Relaxed structures from a DFT study of Mn at the (10-11)[1-210] symmetric tilt grain boundary in hcp Ru

They can include metastable forms and reference structures, such as a clean host or a free molecule. Learned potentials proposed many of the starting structures, and made any amorphous part.

A bicrystal and its third vector (MnRu139, net moment 2.1 μB), relaxed in r2SCAN:
140
Lattice="6.7603 -4.8633 0 6.7603 4.8633 0 0 0 28.8477" pbc="T T T"
Ru 6.082 -2.669 0
Ru 8.786 -2.669 0
Ru 2.026 -0.427 0
Ru 4.73 -0.428 0
Ru 7.434 -0.428 0
Ru 10.138 -0.428 0
Ru 12.843 -0.427 0
Ru 4.731 2.195 0
Ru 7.434 2.195 0
Ru 10.137 2.195 0
Ru 7.434 -4.098 1.888
Ru 3.378 0.764 1.887
Ru 6.082 0.765 1.887
Ru 8.786 0.765 1.887
Ru 11.491 0.764 1.887
Ru 4.73 -1.521 2.277
Ru 7.434 -1.52 2.278
Ru 10.138 -1.521 2.276
Ru 6.082 3.342 2.275
Ru 8.786 3.342 2.275
Ru 6.082 -3.01 3.975
Ru 8.787 -3.01 3.975
Ru 4.73 1.853 3.976
Ru 7.434 1.854 3.977
Ru 10.138 1.853 3.976
Ru 0.674 -0.392 4.297
Ru 3.377 -0.394 4.296
Ru 6.082 -0.394 4.296
Ru 8.786 -0.394 4.296
Ru 11.491 -0.394 4.296
Ru 4.73 -1.879 6.019
Ru 7.434 -1.88 6.018
Ru 10.138 -1.879 6.019
Ru 6.082 2.984 6.017
Ru 8.786 2.984 6.017
Ru 6.081 -4.123 6.361
Ru 2.027 0.74 6.361
Ru 4.73 0.741 6.364
Ru 7.434 0.74 6.364
Ru 10.138 0.741 6.364
Ru 3.378 -0.752 8.07
Ru 6.082 -0.753 8.067
Ru 8.787 -0.753 8.067
Ru 11.491 -0.752 8.071
Ru 7.434 4.113 8.066
Ru 4.73 -2.996 8.413
Ru 7.434 -2.997 8.416
Ru 3.379 1.868 8.413
Ru 6.083 1.867 8.411
Ru 8.786 1.867 8.411
Ru 2.025 0.383 10.136
Ru 4.731 0.379 10.133
Ru 7.434 0.381 10.133
Ru 10.138 0.379 10.133
Ru 12.844 0.383 10.136
Ru 3.372 -1.864 10.46
Ru 6.082 -1.865 10.454
Ru 8.786 -1.865 10.454
Ru 4.736 3 10.46
Ru 7.434 2.994 10.458
Ru 4.735 -3.358 12.151
Ru 7.434 -3.35 12.175
Ru 3.374 1.505 12.151
Ru 6.083 1.507 12.155
Ru 8.786 1.507 12.155
Ru 2.035 -0.78 12.533
Ru 4.729 -0.773 12.535
Ru 10.14 -0.773 12.535
Ru 6.074 4.084 12.532
Ru 7.434 -0.785 12.551
Ru 3.371 -2.2 14.424
Ru 6.105 -2.208 14.424
Ru 8.763 -2.208 14.424
Mn 0.674 0.401 14.424
Ru 3.371 0.416 14.424
Ru 6.074 0.415 14.424
Ru 8.794 0.415 14.424
Ru 11.498 0.416 14.424
Ru 7.434 2.642 14.423
Ru 4.737 2.664 14.424
Ru 2.034 -0.78 16.315
Ru 4.728 -0.773 16.312
Ru 7.434 -0.785 16.297
Ru 10.139 -0.773 16.312
Ru 6.073 4.083 16.315
Ru 4.734 -3.357 16.696
Ru 7.434 -3.349 16.672
Ru 3.373 1.506 16.696
Ru 6.082 1.507 16.693
Ru 8.785 1.507 16.693
Ru 3.372 -1.864 18.388
Ru 6.082 -1.865 18.394
Ru 8.786 -1.864 18.394
Ru 4.736 3 18.388
Ru 7.434 2.994 18.39
Ru 2.024 0.383 18.712
Ru 4.73 0.379 18.714
Ru 7.434 0.38 18.715
Ru 10.137 0.379 18.714
Ru 12.844 0.383 18.712
Ru 4.729 -2.997 20.435
Ru 7.434 -2.999 20.432
Ru 3.378 1.867 20.435
Ru 6.082 1.865 20.437
Ru 8.786 1.865 20.437
Ru 3.377 -0.752 20.777
Ru 6.081 -0.754 20.781
Ru 8.786 -0.754 20.781
Ru 11.49 -0.753 20.777
Ru 7.434 4.112 20.782
Ru 6.081 -4.122 22.486
Ru 2.027 0.741 22.486
Ru 4.73 0.741 22.484
Ru 7.434 0.741 22.484
Ru 10.138 0.741 22.484
Ru 4.73 -1.878 22.829
Ru 7.434 -1.879 22.83
Ru 10.138 -1.878 22.829
Ru 6.082 2.985 22.831
Ru 8.786 2.985 22.831
Ru 0.674 -0.392 24.551
Ru 3.378 -0.393 24.553
Ru 6.082 -0.394 24.553
Ru 8.786 -0.394 24.553
Ru 11.491 -0.393 24.553
Ru 6.081 -3.01 24.873
Ru 8.786 -3.011 24.873
Ru 4.73 1.852 24.871
Ru 7.434 1.853 24.871
Ru 10.138 1.852 24.872
Ru 4.73 -1.522 26.572
Ru 7.434 -1.521 26.571
Ru 10.138 -1.522 26.572
Ru 6.082 3.341 26.573
Ru 8.787 3.341 26.573
Ru 7.434 -4.098 26.961
Ru 3.378 0.764 26.961
Ru 6.082 0.765 26.962
Ru 8.786 0.765 26.962
Ru 11.491 0.764 26.961

A bicrystal and its third vector (MnRu83, net moment 2.2 μB), relaxed in r2SCAN:
84
Lattice="4.0562 -4.8633 0 4.0562 4.8633 0.0001 0.0002 0.0001 28.8395" pbc="T T T"
Ru 3.38 -2.664 0.001
Ru 2.028 -0.422 0.001
Ru 4.732 -0.422 0.001
Ru 7.436 -0.423 0.001
Ru 2.028 2.199 0
Ru 4.732 2.2 0.001
Ru 0.676 0.77 1.889
Ru 3.38 0.771 1.89
Ru 6.084 0.772 1.889
Ru 2.028 -1.515 2.278
Ru 4.732 -1.516 2.276
Ru 3.38 3.348 2.278
Ru 3.38 -3.004 3.976
Ru 2.028 1.859 3.977
Ru 4.732 1.858 3.978
Ru 0.676 -0.389 4.295
Ru 3.38 -0.389 4.298
Ru 6.085 -0.389 4.298
Ru 2.028 -1.874 6.019
Ru 4.732 -1.874 6.022
Ru 3.38 2.989 6.019
Ru 2.029 0.746 6.364
Ru 4.732 0.744 6.364
Ru 7.435 0.746 6.363
Ru 0.676 -0.745 8.069
Ru 3.381 -0.748 8.071
Ru 6.084 -0.748 8.071
Ru 4.732 -2.994 8.416
Ru 3.38 1.872 8.412
Ru 6.084 1.872 8.413
Ru 2.026 0.384 10.136
Ru 4.732 0.388 10.134
Ru 7.438 0.384 10.136
Ru 3.375 -1.858 10.462
Ru 6.089 -1.859 10.462
Ru 4.732 2.996 10.457
Ru 4.732 -3.346 12.174
Ru 3.378 1.506 12.154
Ru 6.086 1.506 12.154
Ru 2.033 -0.772 12.526
Ru 7.432 -0.772 12.526
Ru 4.732 -0.783 12.552
Ru 3.393 -2.198 14.42
Ru 6.072 -2.198 14.422
Mn 0.677 0.404 14.422
Ru 3.371 0.422 14.421
Ru 6.094 0.422 14.421
Ru 4.732 2.654 14.423
Ru 2.033 -0.772 16.316
Ru 4.733 -0.783 16.29
Ru 7.433 -0.772 16.317
Ru 4.733 -3.346 16.668
Ru 3.379 1.506 16.688
Ru 6.087 1.506 16.688
Ru 3.376 -1.858 18.38
Ru 6.09 -1.859 18.38
Ru 4.733 2.996 18.385
Ru 2.027 0.384 18.706
Ru 4.733 0.388 18.708
Ru 7.439 0.384 18.707
Ru 4.733 -2.994 20.426
Ru 3.381 1.872 20.43
Ru 6.085 1.872 20.43
Ru 0.677 -0.745 20.773
Ru 3.381 -0.748 20.771
Ru 6.084 -0.748 20.771
Ru 2.03 0.746 22.478
Ru 4.733 0.745 22.479
Ru 7.436 0.746 22.478
Ru 2.028 -1.874 22.823
Ru 4.733 -1.873 22.82
Ru 3.381 2.989 22.823
Ru 0.676 -0.389 24.547
Ru 3.38 -0.389 24.545
Ru 6.085 -0.389 24.545
Ru 3.38 -3.004 24.866
Ru 2.029 1.859 24.865
Ru 4.732 1.858 24.864
Ru 2.028 -1.515 26.565
Ru 4.733 -1.517 26.566
Ru 3.38 3.348 26.565
Ru 0.677 0.77 26.954
Ru 3.381 0.772 26.953
Ru 6.084 0.771 26.953

A bicrystal and its third vector (MnRu27, net moment 2.1 μB), relaxed in r2SCAN:
28
Lattice="2.7041 0 0 -1.352 4.8633 0 0 0 28.7734" pbc="T T T"
Ru 2.026 2.193 0
Ru 0.674 4.438 0.001
Ru 0.674 0.764 1.89
Ru 0.673 3.341 2.275
Ru 2.026 1.854 3.978
Ru -0.679 4.471 4.295
Ru 0.673 2.989 6.021
Ru 2.025 0.744 6.363
Ru -0.679 4.117 8.07
Ru 0.673 1.869 8.411
Ru 2.025 0.384 10.135
Ru -0.679 3.003 10.463
Ru 0.673 1.519 12.169
Ru 0.673 4.095 12.517
Mn 0.673 0.402 14.387
Ru -0.679 2.656 14.387
Ru 0.673 4.094 16.259
Ru 0.673 1.518 16.607
Ru -0.679 3.003 18.312
Ru 2.025 0.384 18.641
Ru 0.673 1.869 20.364
Ru -0.679 4.117 20.705
Ru 2.025 0.744 22.412
Ru 0.673 2.988 22.755
Ru -0.679 4.471 24.481
Ru 2.025 1.854 24.797
Ru 0.673 3.341 26.5
Ru 0.674 0.765 26.886
